Relaxed structures from a DFT study of these cases:
- a 2-atom Mo cluster on α-cristobalite SiO2(101) with 4.9 single silanols per nm²
- a single Mo adatom on α-cristobalite SiO2(101) with 4.9 single silanols per nm²
- a 3-atom Mo cluster on α-cristobalite SiO2(101) with 4.9 single silanols per nm²
- a 4-atom Mo cluster on α-cristobalite SiO2(101) with 4.9 single silanols per nm²
- a 5-atom Mo cluster on α-cristobalite SiO2(101) with 4.9 single silanols per nm²
- a 6-atom Mo cluster on α-cristobalite SiO2(101) with 4.9 single silanols per nm²

They can include metastable forms and reference structures, such as a clean host or a free molecule. Learned potentials proposed many of the starting structures, and made any amorphous part.

A slab (H16MoO64Si32, net moment 6 μB), relaxed in r2SCAN+rVV10 with the first 40 atoms held:
113
Lattice="12.8567 0 0 -2.0524 12.6918 0 0 0 26.8" pbc="T T F"
H 7.08 2.814 2
H 3.353 5.987 2
H -0.375 9.16 2
H 8.755 12.333 2
H 1.73 0.184 2.474
H 10.859 3.357 2.474
H 7.132 6.53 2.474
H 3.405 9.703 2.474
O 5.86 1.102 3.332
O 2.133 4.275 3.332
O 11.262 7.448 3.332
O 7.535 10.621 3.332
Si 6.589 2.542 3.355
Si 2.862 5.715 3.355
Si -0.866 8.888 3.355
Si 8.264 12.061 3.355
Si 2.254 0.294 3.843
O 9.267 0.518 3.774
Si 11.383 3.467 3.843
O 5.539 3.691 3.774
Si 7.656 6.64 3.843
O 1.812 6.864 3.774
Si 3.929 9.813 3.843
O 10.941 10.037 3.774
O 0 2.816 3.898
O 9.129 5.989 3.898
O 5.402 9.162 3.898
O 1.675 12.335 3.898
Si 5.232 0.017 4.345
O 2.383 1.84 4.29
Si 1.505 3.19 4.345
O 11.512 5.013 4.29
Si 10.634 6.363 4.345
O 7.785 8.186 4.29
Si 6.907 9.536 4.345
O 4.058 11.359 4.29
O 7.806 2.578 4.414
O 4.078 5.75 4.414
O 0.351 8.923 4.414
O 9.48 12.096 4.414
Si 5.379 4.893 4.846
Si 9.105 1.717 4.85
O 10.406 2.676 4.865
O 6.68 5.849 4.864
Si 1.651 8.064 4.852
O 2.952 9.022 4.863
Si 10.78 11.238 4.851
O -0.775 12.194 4.864
O 5.228 0.659 5.828
O 1.525 3.833 5.825
O 10.646 7.003 5.827
O 6.93 10.186 5.821
O 8.918 1.123 6.341
O 5.199 4.308 6.34
O 1.472 7.47 6.344
O 10.59 10.654 6.345
Si 4.583 0.455 7.293
O 0.058 2.199 7.26
Si 0.855 3.608 7.272
O 9.2 5.383 7.3
Si 9.993 6.796 7.284
O 5.456 8.563 7.253
Si 6.257 9.968 7.266
O 1.744 11.735 7.315
O 3.592 1.683 7.641
O -0.15 4.829 7.602
O 8.988 8.013 7.619
O 5.258 11.191 7.598
Si 9.419 1.349 7.865
Si 5.693 4.56 7.859
Si 1.964 7.704 7.871
Si 11.093 10.88 7.869
O 10.883 0.725 8.11
O 7.149 3.911 8.123
O 3.431 7.081 8.123
O -0.306 10.239 8.104
O 9.546 2.924 8.194
O 5.841 6.131 8.191
O 2.091 9.276 8.201
O -1.626 12.451 8.212
O 5.772 0.488 8.393
Si 12.426 1.117 8.37
O 2.01 3.623 8.405
Si 8.699 4.283 8.378
O 11.162 6.818 8.402
Si 4.973 7.483 8.367
O 7.418 9.984 8.395
Si 1.233 10.632 8.396
Si -0.37 5.955 8.749
O 8.366 0.602 8.842
Si 3.362 2.819 8.778
O 4.629 3.829 8.833
O 0.91 6.94 8.835
Si 8.754 9.148 8.755
O 10.029 10.136 8.838
Si 5.031 12.307 8.753
O -0.225 1.752 9.853
O 8.889 4.848 9.896
O 5.198 8.112 9.85
O 1.391 11.206 9.901
O 3.063 2.182 10.239
H 9.797 4.853 10.23
O -0.731 5.252 10.173
H 6.096 8.056 10.201
O 8.397 8.47 10.191
H 2.286 11.307 10.245
O 4.677 11.602 10.174
H 0.644 1.632 10.254
H -0.219 4.483 10.44
H 5.153 10.804 10.424
H 8.997 7.814 10.553
H 3.819 1.904 10.775
Mo 6.7 2.748 11.204

A slab (H16MoO64Si32, net moment 6 μB), relaxed in r2SCAN+rVV10 with the first 40 atoms held:
113
Lattice="12.8567 0 0 -2.0524 12.6918 0 0 0 26.8" pbc="T T F"
H 7.08 2.814 2
H 3.353 5.987 2
H -0.375 9.16 2
H 8.755 12.333 2
H 1.73 0.184 2.474
H 10.859 3.357 2.474
H 7.132 6.53 2.474
H 3.405 9.703 2.474
O 5.86 1.102 3.332
O 2.133 4.275 3.332
O 11.262 7.448 3.332
O 7.535 10.621 3.332
Si 6.589 2.542 3.355
Si 2.862 5.715 3.355
Si -0.866 8.888 3.355
Si 8.264 12.061 3.355
Si 2.254 0.294 3.843
O 9.267 0.518 3.774
Si 11.383 3.467 3.843
O 5.539 3.691 3.774
Si 7.656 6.64 3.843
O 1.812 6.864 3.774
Si 3.929 9.813 3.843
O 10.941 10.037 3.774
O 0 2.816 3.898
O 9.129 5.989 3.898
O 5.402 9.162 3.898
O 1.675 12.335 3.898
Si 5.232 0.017 4.345
O 2.383 1.84 4.29
Si 1.505 3.19 4.345
O 11.512 5.013 4.29
Si 10.634 6.363 4.345
O 7.785 8.186 4.29
Si 6.907 9.536 4.345
O 4.058 11.359 4.29
O 7.806 2.578 4.414
O 4.078 5.75 4.414
O 0.351 8.923 4.414
O 9.48 12.096 4.414
Si 9.106 1.721 4.846
O 10.408 2.675 4.865
Si 5.378 4.891 4.853
O 6.679 5.848 4.863
Si 1.651 8.065 4.851
O 2.952 9.021 4.864
Si 10.78 11.236 4.85
O -0.777 12.195 4.865
O 5.254 0.66 5.825
O 1.515 3.827 5.829
O 10.658 7.012 5.822
O 6.904 10.178 5.828
O 8.922 1.136 6.339
O 5.197 4.297 6.344
O 1.463 7.483 6.345
O 10.594 10.64 6.34
Si 4.585 0.433 7.271
O 0.074 2.212 7.311
Si 0.867 3.623 7.288
O 9.187 5.386 7.253
Si 9.987 6.792 7.267
O 5.478 8.558 7.315
Si 6.262 9.972 7.293
O 1.733 11.718 7.255
O 3.579 1.655 7.601
O -0.136 4.843 7.624
O 8.987 8.015 7.599
O 5.269 11.197 7.643
Si 9.42 1.385 7.857
Si 5.693 4.528 7.87
Si 1.968 7.71 7.868
Si 11.096 10.865 7.863
O 10.876 0.732 8.112
O 7.161 3.903 8.115
O 3.425 7.067 8.103
O -0.295 10.242 8.107
O 9.571 2.954 8.193
O 5.821 6.099 8.203
O 2.107 9.281 8.212
O -1.633 12.44 8.191
O 5.738 0.446 8.405
Si 12.424 1.104 8.379
O 2.039 3.646 8.404
Si 8.701 4.306 8.365
O 11.147 6.808 8.396
Si 4.964 7.456 8.396
O 7.451 10.006 8.392
Si 1.247 10.637 8.366
Si 3.362 2.779 8.75
O 8.358 0.654 8.832
O 4.641 3.762 8.836
Si -0.371 5.979 8.758
O 0.904 6.969 8.838
Si 8.761 9.132 8.753
O 10.045 10.117 8.841
Si 5.039 12.335 8.779
O 8.92 4.934 9.849
O 1.451 11.277 9.848
O -0.259 1.655 9.904
O 5.121 8.03 9.901
H 0.646 1.672 10.243
O 3.003 2.072 10.172
H 9.812 4.864 10.212
O -0.721 5.308 10.198
H 6.015 8.134 10.245
O 8.407 8.428 10.175
O 4.743 11.7 10.241
H 2.317 11.15 10.254
H 3.496 1.284 10.421
H 8.88 7.627 10.421
H -0.09 4.698 10.589
H 5.501 11.438 10.782
Mo 8.386 12.317 11.207

A slab (H16MoO64Si32, net moment 6 μB), relaxed in r2SCAN+rVV10 with the first 40 atoms held:
113
Lattice="12.8567 0 0 -2.0524 12.6918 0 0 0 26.8" pbc="T T F"
H 7.08 2.814 2
H 3.353 5.987 2
H -0.375 9.16 2
H 8.755 12.333 2
H 1.73 0.184 2.474
H 10.859 3.357 2.474
H 7.132 6.53 2.474
H 3.405 9.703 2.474
O 5.86 1.102 3.332
O 2.133 4.275 3.332
O 11.262 7.448 3.332
O 7.535 10.621 3.332
Si 6.589 2.542 3.355
Si 2.862 5.715 3.355
Si -0.866 8.888 3.355
Si 8.264 12.061 3.355
Si 2.254 0.294 3.843
O 9.267 0.518 3.774
Si 11.383 3.467 3.843
O 5.539 3.691 3.774
Si 7.656 6.64 3.843
O 1.812 6.864 3.774
Si 3.929 9.813 3.843
O 10.941 10.037 3.774
O 0 2.816 3.898
O 9.129 5.989 3.898
O 5.402 9.162 3.898
O 1.675 12.335 3.898
Si 5.232 0.017 4.345
O 2.383 1.84 4.29
Si 1.505 3.19 4.345
O 11.512 5.013 4.29
Si 10.634 6.363 4.345
O 7.785 8.186 4.29
Si 6.907 9.536 4.345
O 4.058 11.359 4.29
O 7.806 2.578 4.414
O 4.078 5.75 4.414
O 0.351 8.923 4.414
O 9.48 12.096 4.414
Si 10.782 11.24 4.847
Si 9.105 1.716 4.853
O 10.405 2.676 4.866
Si 5.379 4.894 4.857
O 6.682 5.848 4.865
Si 1.646 8.064 4.85
O 2.953 9.015 4.867
O -0.774 12.197 4.864
O 5.255 0.658 5.826
O 1.533 3.84 5.82
O 10.627 7.003 5.828
O 6.948 10.163 5.83
O 8.918 1.114 6.341
O 1.399 7.485 6.336
O 10.61 10.656 6.342
O 5.207 4.343 6.369
O 0.049 2.198 7.224
O 5.482 8.515 7.25
Si 4.607 0.41 7.28
Si 0.856 3.6 7.26
O 9.219 5.363 7.317
Si 9.998 6.784 7.294
Si 6.282 9.922 7.277
O 1.784 11.677 7.26
O 3.586 1.613 7.626
O -0.15 4.814 7.6
O 5.264 11.135 7.591
O 8.984 7.988 7.657
Si 9.408 1.319 7.872
Si 5.665 4.545 7.912
Si 1.936 7.672 7.851
Si -1.743 10.905 7.86
O 3.404 7.023 7.978
O 10.885 0.719 8.114
O -0.288 10.262 8.118
O 9.519 2.894 8.213
O 7.141 3.938 8.169
O 2.087 9.234 8.233
O -1.605 12.476 8.197
O 5.77 6.107 8.327
O 5.777 0.434 8.399
Si 12.427 1.13 8.352
O 2.015 3.598 8.389
Si 8.7 4.265 8.389
O 11.187 6.82 8.386
Si 4.906 7.479 8.359
O 7.438 9.947 8.411
Si 1.263 10.616 8.377
O 8.365 0.547 8.838
Si 3.34 2.749 8.758
O 4.613 3.743 8.841
Si -0.372 5.933 8.751
O 0.92 6.9 8.848
Si 8.799 9.147 8.771
O 10.037 10.183 8.823
Si 5.037 12.243 8.752
O -0.215 1.784 9.827
O 4.997 8.256 9.784
O 8.945 4.838 9.909
O 1.476 11.257 9.857
H 0.685 1.736 10.177
O 2.971 2.064 10.187
H 9.87 4.955 10.181
O -0.765 5.219 10.162
O 8.671 8.405 10.215
H 2.374 11.213 10.21
O 4.705 11.498 10.159
H 5.012 10.587 10.255
H -0.314 4.403 10.401
H 3.484 1.305 10.479
H 5.312 7.748 10.569
H 8.786 8.93 11.011
Mo 7.215 6.146 11.167

A slab (H16MoO64Si32, net moment 6 μB), relaxed in r2SCAN+rVV10 with the first 40 atoms held:
113
Lattice="12.8567 0 0 -2.0524 12.6918 0 0 0 26.8" pbc="T T F"
H 7.08 2.814 2
H 3.353 5.987 2
H -0.375 9.16 2
H 8.755 12.333 2
H 1.73 0.184 2.474
H 10.859 3.357 2.474
H 7.132 6.53 2.474
H 3.405 9.703 2.474
O 5.86 1.102 3.332
O 2.133 4.275 3.332
O 11.262 7.448 3.332
O 7.535 10.621 3.332
Si 6.589 2.542 3.355
Si 2.862 5.715 3.355
Si -0.866 8.888 3.355
Si 8.264 12.061 3.355
Si 2.254 0.294 3.843
O 9.267 0.518 3.774
Si 11.383 3.467 3.843
O 5.539 3.691 3.774
Si 7.656 6.64 3.843
O 1.812 6.864 3.774
Si 3.929 9.813 3.843
O 10.941 10.037 3.774
O 0 2.816 3.898
O 9.129 5.989 3.898
O 5.402 9.162 3.898
O 1.675 12.335 3.898
Si 5.232 0.017 4.345
O 2.383 1.84 4.29
Si 1.505 3.19 4.345
O 11.512 5.013 4.29
Si 10.634 6.363 4.345
O 7.785 8.186 4.29
Si 6.907 9.536 4.345
O 4.058 11.359 4.29
O 7.806 2.578 4.414
O 4.078 5.75 4.414
O 0.351 8.923 4.414
O 9.48 12.096 4.414
Si 10.775 11.237 4.849
Si 9.108 1.72 4.852
O 10.409 2.677 4.865
Si 5.377 4.892 4.858
O 6.681 5.847 4.864
Si 1.65 8.064 4.853
O 2.952 9.022 4.866
O -0.773 12.187 4.868
O 5.219 0.63 5.846
O 1.526 3.85 5.812
O 10.67 7.009 5.821
O 6.952 10.18 5.821
O 10.535 10.651 6.334
O 8.938 1.146 6.353
O 5.194 4.334 6.366
O 1.456 7.489 6.351
O 0.169 2.124 7.242
O 9.24 5.318 7.222
O 5.501 8.492 7.21
Si 4.619 0.409 7.331
Si 0.89 3.575 7.264
Si 10.01 6.742 7.263
Si 6.29 9.906 7.258
O 1.773 11.688 7.36
O -0.169 4.744 7.618
O 8.978 7.933 7.609
O 5.266 11.106 7.601
O 3.627 1.617 7.728
Si 9.456 1.351 7.877
Si 5.695 4.537 7.897
Si 1.944 7.672 7.884
Si 11.06 10.821 7.853
O -0.333 10.154 7.996
O 10.931 0.746 8.101
O 7.169 3.918 8.112
O 3.428 7.076 8.095
O 9.551 2.913 8.27
O 5.817 6.103 8.287
O 2.045 9.23 8.304
O -1.627 12.376 8.252
O 5.835 0.409 8.404
Si 12.484 1.085 8.372
O 2.072 3.65 8.357
Si 8.714 4.289 8.367
O 11.171 6.762 8.389
Si 4.966 7.471 8.356
O 7.442 9.922 8.392
Si 1.175 10.588 8.38
Si 5.11 12.241 8.74
O 8.423 0.548 8.828
Si 3.367 2.797 8.817
Si -0.376 5.885 8.752
O 0.912 6.861 8.831
Si 8.757 9.055 8.758
O 10.033 10.048 8.837
O 4.663 3.765 8.872
O -0.15 1.748 9.839
O 8.928 4.988 9.824
O 5.146 8.207 9.804
O 1.283 11.268 9.856
H 0.756 1.743 10.18
H 9.817 4.91 10.197
O -0.737 5.202 10.184
H 6.026 8.143 10.2
O 8.413 8.339 10.178
H 4.899 10.544 10.198
O 4.918 11.511 10.196
O 2.906 2.23 10.262
H 8.763 7.455 10.328
H -0.272 4.396 10.432
H 0.892 10.817 10.609
H 3.525 1.747 10.852
Mo 5.328 0.136 11.65

A slab (H16MoO64Si32, net moment 4 μB), relaxed in r2SCAN+rVV10 with the first 40 atoms held:
113
Lattice="12.8567 0 0 -2.0524 12.6918 0 0 0 26.8" pbc="T T F"
H 7.08 2.814 2
H 3.353 5.987 2
H -0.375 9.16 2
H 8.755 12.333 2
H 1.73 0.184 2.474
H 10.859 3.357 2.474
H 7.132 6.53 2.474
H 3.405 9.703 2.474
O 5.86 1.102 3.332
O 2.133 4.275 3.332
O 11.262 7.448 3.332
O 7.535 10.621 3.332
Si 6.589 2.542 3.355
Si 2.862 5.715 3.355
Si -0.866 8.888 3.355
Si 8.264 12.061 3.355
Si 2.254 0.294 3.843
O 9.267 0.518 3.774
Si 11.383 3.467 3.843
O 5.539 3.691 3.774
Si 7.656 6.64 3.843
O 1.812 6.864 3.774
Si 3.929 9.813 3.843
O 10.941 10.037 3.774
O 0 2.816 3.898
O 9.129 5.989 3.898
O 5.402 9.162 3.898
O 1.675 12.335 3.898
Si 5.232 0.017 4.345
O 2.383 1.84 4.29
Si 1.505 3.19 4.345
O 11.512 5.013 4.29
Si 10.634 6.363 4.345
O 7.785 8.186 4.29
Si 6.907 9.536 4.345
O 4.058 11.359 4.29
O 7.806 2.578 4.414
O 4.078 5.75 4.414
O 0.351 8.923 4.414
O 9.48 12.096 4.414
Si 1.646 8.063 4.847
Si 10.784 11.241 4.849
Si 9.107 1.719 4.851
O 10.405 2.68 4.86
Si 5.377 4.89 4.851
O 6.676 5.852 4.865
O 2.956 9.011 4.867
O -0.774 12.197 4.863
O 5.27 0.639 5.836
O 1.541 3.844 5.816
O 10.599 7.021 5.83
O 6.937 10.146 5.834
O 8.939 1.127 6.337
O 5.189 4.303 6.343
O 1.393 7.472 6.327
O 10.631 10.667 6.355
O 0.063 2.184 7.202
Si 4.629 0.395 7.297
Si 0.865 3.588 7.252
O 9.17 5.392 7.294
Si 9.983 6.785 7.304
Si 6.223 9.994 7.263
O 1.794 11.665 7.267
O 5.452 8.575 7.352
O 5.271 11.246 7.545
O 3.598 1.604 7.612
O -0.151 4.796 7.587
O 8.986 7.996 7.742
Si 1.926 7.651 7.842
Si 9.411 1.369 7.869
Si 5.672 4.509 7.875
Si -1.713 10.919 7.873
O 3.391 6.986 7.97
O 10.883 0.744 8.123
O 7.14 3.897 8.118
O 9.556 2.947 8.183
O 5.784 6.084 8.236
O 2.092 9.208 8.221
O -0.267 10.28 8.16
O -1.613 12.485 8.229
Si 4.897 7.424 8.345
Si 12.424 1.148 8.352
O 2.021 3.584 8.381
Si 8.681 4.287 8.387
O 11.179 6.794 8.39
O 7.419 10.026 8.392
Si 1.301 10.606 8.395
O 5.751 0.415 8.457
Si 3.351 2.735 8.745
Si -0.376 5.902 8.748
O 8.349 0.642 8.826
O 4.613 3.746 8.831
O 0.907 6.887 8.839
Si 8.783 9.217 8.767
O 10.066 10.172 8.834
Si 5.056 12.275 8.823
O -0.203 1.843 9.809
O 5.014 8.07 9.837
O 8.866 4.883 9.883
O 1.56 11.218 9.875
H 0.694 1.776 10.165
O 2.991 2.049 10.176
H 9.765 4.903 10.233
O -0.724 5.173 10.158
H 2.468 11.166 10.208
O 4.943 11.456 10.172
H -0.393 4.278 10.293
O 8.355 8.775 10.301
H 3.493 1.274 10.448
H 4.837 7.527 10.609
Mo 6.499 10.192 10.702
H 8.997 8.432 10.928
H 6.131 9.939 12.368

A slab (H16MoO64Si32, net moment 6 μB), relaxed in PBEsol with the first 40 atoms held:
113
Lattice="12.8567 0 0 -2.0524 12.6918 0 0 0 26.8" pbc="T T F"
H 7.08 2.814 2
H 3.353 5.987 2
H -0.375 9.16 2
H 8.755 12.333 2
H 1.73 0.184 2.474
H 10.859 3.357 2.474
H 7.132 6.53 2.474
H 3.405 9.703 2.474
O 5.86 1.102 3.332
O 2.133 4.275 3.332
O 11.262 7.448 3.332
O 7.535 10.621 3.332
Si 6.589 2.542 3.355
Si 2.862 5.715 3.355
Si -0.866 8.888 3.355
Si 8.264 12.061 3.355
Si 2.254 0.294 3.843
O 9.267 0.518 3.774
Si 11.383 3.467 3.843
O 5.539 3.691 3.774
Si 7.656 6.64 3.843
O 1.812 6.864 3.774
Si 3.929 9.813 3.843
O 10.941 10.037 3.774
O 0 2.816 3.898
O 9.129 5.989 3.898
O 5.402 9.162 3.898
O 1.675 12.335 3.898
Si 5.232 0.017 4.345
O 2.383 1.84 4.29
Si 1.505 3.19 4.345
O 11.512 5.013 4.29
Si 10.634 6.363 4.345
O 7.785 8.186 4.29
Si 6.907 9.536 4.345
O 4.058 11.359 4.29
O 7.806 2.578 4.414
O 4.078 5.75 4.414
O 0.351 8.923 4.414
O 9.48 12.096 4.414
Si 9.107 1.714 4.868
O 10.41 2.678 4.881
Si 5.381 4.893 4.875
O 6.689 5.848 4.88
Si 1.647 8.062 4.867
O 2.96 9.014 4.882
Si 10.787 11.241 4.86
O -0.768 12.201 4.878
O 5.258 0.662 5.831
O 1.541 3.846 5.823
O 10.612 6.994 5.842
O 6.951 10.148 5.844
O 8.926 1.12 6.37
O 5.207 4.364 6.406
O 1.389 7.507 6.37
O 10.63 10.682 6.375
O 0.005 2.218 7.214
Si 4.597 0.407 7.283
Si 0.838 3.612 7.256
Si 9.979 6.795 7.317
O 5.463 8.503 7.281
Si 6.267 9.914 7.291
O 1.777 11.665 7.262
O 9.178 5.379 7.365
O 3.558 1.608 7.61
O -0.17 4.839 7.57
O 5.242 11.139 7.573
O 8.979 8.022 7.673
Si 9.38 1.327 7.922
Si 1.9 7.686 7.906
Si -1.753 10.958 7.908
Si 5.628 4.555 7.972
O 3.373 7.039 8.046
O 10.867 0.751 8.21
O -0.304 10.317 8.229
O 9.478 2.906 8.27
O 7.107 3.952 8.263
O 2.048 9.244 8.323
O -1.613 12.533 8.254
O 5.763 0.45 8.412
Si 12.412 1.19 8.4
O 1.988 3.609 8.401
O 5.728 6.117 8.418
O 11.17 6.842 8.414
Si 4.876 7.506 8.433
O 7.412 9.963 8.446
Si 1.263 10.657 8.443
Si 8.671 4.29 8.464
Si 3.3 2.723 8.767
Si -0.405 5.916 8.766
Si 8.789 9.176 8.799
Si 5.007 12.223 8.763
O 8.342 0.526 8.884
O 4.571 3.725 8.886
O 0.888 6.888 8.903
O 10.009 10.24 8.863
O -0.174 1.905 9.85
O 4.963 8.31 9.853
O 1.548 11.362 9.892
O 8.976 4.857 9.986
H 0.767 1.875 10.139
O 12.022 5.129 10.14
O 4.619 11.434 10.144
O 2.888 1.983 10.17
H 9.934 4.974 10.203
H 4.88 10.488 10.191
H 2.49 11.339 10.173
H 3.253 1.09 10.32
H -0.49 4.22 10.251
O 8.683 8.434 10.258
H 5.434 7.824 10.606
Mo 7.309 6.277 11.058
H 8.799 8.985 11.05

A slab (H16MoO64Si32, net moment 6 μB), relaxed in rev-vdW-DF2 with the first 40 atoms held:
113
Lattice="12.8567 0 0 -2.0524 12.6918 0 0 0 26.8" pbc="T T F"
H 7.08 2.814 2
H 3.353 5.987 2
H -0.375 9.16 2
H 8.755 12.333 2
H 1.73 0.184 2.474
H 10.859 3.357 2.474
H 7.132 6.53 2.474
H 3.405 9.703 2.474
O 5.86 1.102 3.332
O 2.133 4.275 3.332
O 11.262 7.448 3.332
O 7.535 10.621 3.332
Si 6.589 2.542 3.355
Si 2.862 5.715 3.355
Si -0.866 8.888 3.355
Si 8.264 12.061 3.355
Si 2.254 0.294 3.843
O 9.267 0.518 3.774
Si 11.383 3.467 3.843
O 5.539 3.691 3.774
Si 7.656 6.64 3.843
O 1.812 6.864 3.774
Si 3.929 9.813 3.843
O 10.941 10.037 3.774
O 0 2.816 3.898
O 9.129 5.989 3.898
O 5.402 9.162 3.898
O 1.675 12.335 3.898
Si 5.232 0.017 4.345
O 2.383 1.84 4.29
Si 1.505 3.19 4.345
O 11.512 5.013 4.29
Si 10.634 6.363 4.345
O 7.785 8.186 4.29
Si 6.907 9.536 4.345
O 4.058 11.359 4.29
O 7.806 2.578 4.414
O 4.078 5.75 4.414
O 0.351 8.923 4.414
O 9.48 12.096 4.414
Si 9.106 1.712 4.872
O 10.413 2.677 4.891
Si 5.38 4.89 4.877
O 6.69 5.848 4.891
Si 1.647 8.06 4.869
O 2.961 9.015 4.892
Si 10.784 11.236 4.866
O -0.766 12.198 4.889
O 5.257 0.665 5.836
O 1.535 3.847 5.83
O 10.623 7.008 5.84
O 6.951 10.167 5.841
O 8.909 1.101 6.368
O 5.197 4.332 6.397
O 1.388 7.476 6.364
O 10.603 10.648 6.37
O 0.053 2.181 7.241
Si 4.604 0.407 7.297
Si 0.852 3.6 7.276
O 9.224 5.347 7.347
Si 9.993 6.785 7.316
O 5.489 8.495 7.274
Si 6.28 9.919 7.295
O 1.795 11.656 7.279
O 3.559 1.604 7.641
O -0.177 4.809 7.613
O 5.239 11.13 7.602
O 8.959 7.985 7.682
Si 9.416 1.296 7.908
Si 5.672 4.522 7.949
Si 1.944 7.65 7.887
Si -1.732 10.89 7.896
O 3.415 6.978 7.999
O 10.897 0.672 8.14
O -0.276 10.221 8.147
O 7.15 3.89 8.197
O -1.566 12.466 8.248
O 9.555 2.875 8.261
O 2.12 9.215 8.285
O 5.775 0.454 8.43
Si 12.438 1.116 8.39
O 2.011 3.619 8.419
Si 8.711 4.246 8.434
O 5.802 6.09 8.382
O 11.187 6.845 8.417
Si 4.915 7.461 8.4
O 7.432 9.969 8.446
Si 1.278 10.599 8.418
Si 3.326 2.737 8.793
Si -0.385 5.924 8.787
Si 8.789 9.144 8.814
Si 5.025 12.231 8.786
O 8.373 0.524 8.891
O 4.617 3.721 8.895
O 0.928 6.877 8.901
O 10.044 10.174 8.876
O 4.985 8.25 9.835
O -0.215 1.79 9.872
O 1.485 11.258 9.903
O 8.95 4.822 9.966
H 0.698 1.746 10.221
O 2.929 2.037 10.222
H 9.889 4.941 10.232
O -0.807 5.191 10.196
O 4.665 11.468 10.192
O 8.646 8.398 10.269
H 4.958 10.539 10.271
H 2.399 11.222 10.25
H -0.385 4.339 10.406
H 3.408 1.233 10.486
H 5.327 7.738 10.621
H 8.77 8.932 11.07
Mo 7.218 6.123 11.248

A slab (H16Mo2O64Si32), relaxed in r2SCAN+rVV10 with the first 40 atoms held:
114
Lattice="12.8567 0 0 -2.0524 12.6918 0 0 0 26.8" pbc="T T F"
H 7.08 2.814 2
H 3.353 5.987 2
H -0.375 9.16 2
H 8.755 12.333 2
H 1.73 0.184 2.474
H 10.859 3.357 2.474
H 7.132 6.53 2.474
H 3.405 9.703 2.474
O 5.86 1.102 3.332
O 2.133 4.275 3.332
O 11.262 7.448 3.332
O 7.535 10.621 3.332
Si 6.589 2.542 3.355
Si 2.862 5.715 3.355
Si -0.866 8.888 3.355
Si 8.264 12.061 3.355
Si 2.254 0.294 3.843
O 9.267 0.518 3.774
Si 11.383 3.467 3.843
O 5.539 3.691 3.774
Si 7.656 6.64 3.843
O 1.812 6.864 3.774
Si 3.929 9.813 3.843
O 10.941 10.037 3.774
O 0 2.816 3.898
O 9.129 5.989 3.898
O 5.402 9.162 3.898
O 1.675 12.335 3.898
Si 5.232 0.017 4.345
O 2.383 1.84 4.29
Si 1.505 3.19 4.345
O 11.512 5.013 4.29
Si 10.634 6.363 4.345
O 7.785 8.186 4.29
Si 6.907 9.536 4.345
O 4.058 11.359 4.29
O 7.806 2.578 4.414
O 4.078 5.75 4.414
O 0.351 8.923 4.414
O 9.48 12.096 4.414
Si 5.371 4.89 4.848
Si 1.655 8.067 4.848
Si 9.104 1.719 4.856
O 10.408 2.675 4.863
O 6.681 5.839 4.866
O 2.954 9.024 4.864
Si 10.78 11.239 4.858
O -0.774 12.193 4.862
O 5.266 0.664 5.82
O 1.544 3.835 5.82
O 6.934 10.193 5.813
O 10.625 6.963 5.852
O 5.101 4.305 6.325
O 1.494 7.489 6.349
O 8.919 1.15 6.356
O 10.606 10.681 6.367
O 0.113 2.136 7.211
O 5.581 8.465 7.237
O 1.784 11.668 7.221
Si 4.61 0.397 7.263
Si 0.896 3.549 7.259
Si 10.018 6.741 7.333
Si 6.299 9.916 7.264
O 9.247 5.327 7.393
O 3.579 1.586 7.615
O -0.137 4.744 7.614
O 5.241 11.084 7.618
O 9.034 7.956 7.722
Si 5.664 4.463 7.833
Si 9.4 1.335 7.894
O 7.123 3.787 7.902
Si 2.02 7.703 7.866
Si -1.754 10.88 7.9
O 10.885 0.739 8.106
O 3.489 7.096 8.103
O -0.28 10.266 8.126
O 5.836 6.018 8.23
O 9.499 2.888 8.319
O 2.104 9.262 8.259
O -1.642 12.443 8.297
O 5.775 0.412 8.384
Si 12.424 1.124 8.364
O 2.051 3.583 8.386
Si 8.594 4.229 8.402
O 11.241 6.757 8.413
Si 5.049 7.419 8.364
O 7.48 9.985 8.359
Si 1.268 10.637 8.367
Si -0.276 5.906 8.714
Si 5.031 12.226 8.75
O 8.371 0.507 8.828
Si 3.365 2.714 8.759
O 4.644 3.697 8.832
O 0.982 6.899 8.817
Si 8.775 9.132 8.816
O 10.072 10.099 8.869
O -0.24 1.866 9.807
O 5.278 8.075 9.834
O 1.493 11.322 9.828
O 8.439 4.788 9.902
H 0.652 1.826 10.179
O 3 2.01 10.179
O -0.46 5.225 10.209
H 6.186 8.054 10.172
H 2.399 11.28 10.167
O 4.662 11.534 10.177
H -0.567 4.263 10.257
O 8.338 8.549 10.26
H 3.377 1.143 10.36
H 9.148 5.235 10.406
H 5.109 10.714 10.408
H 8.965 8.054 10.836
Mo 11.167 6.712 11.617
Mo 9.643 6.177 12.834
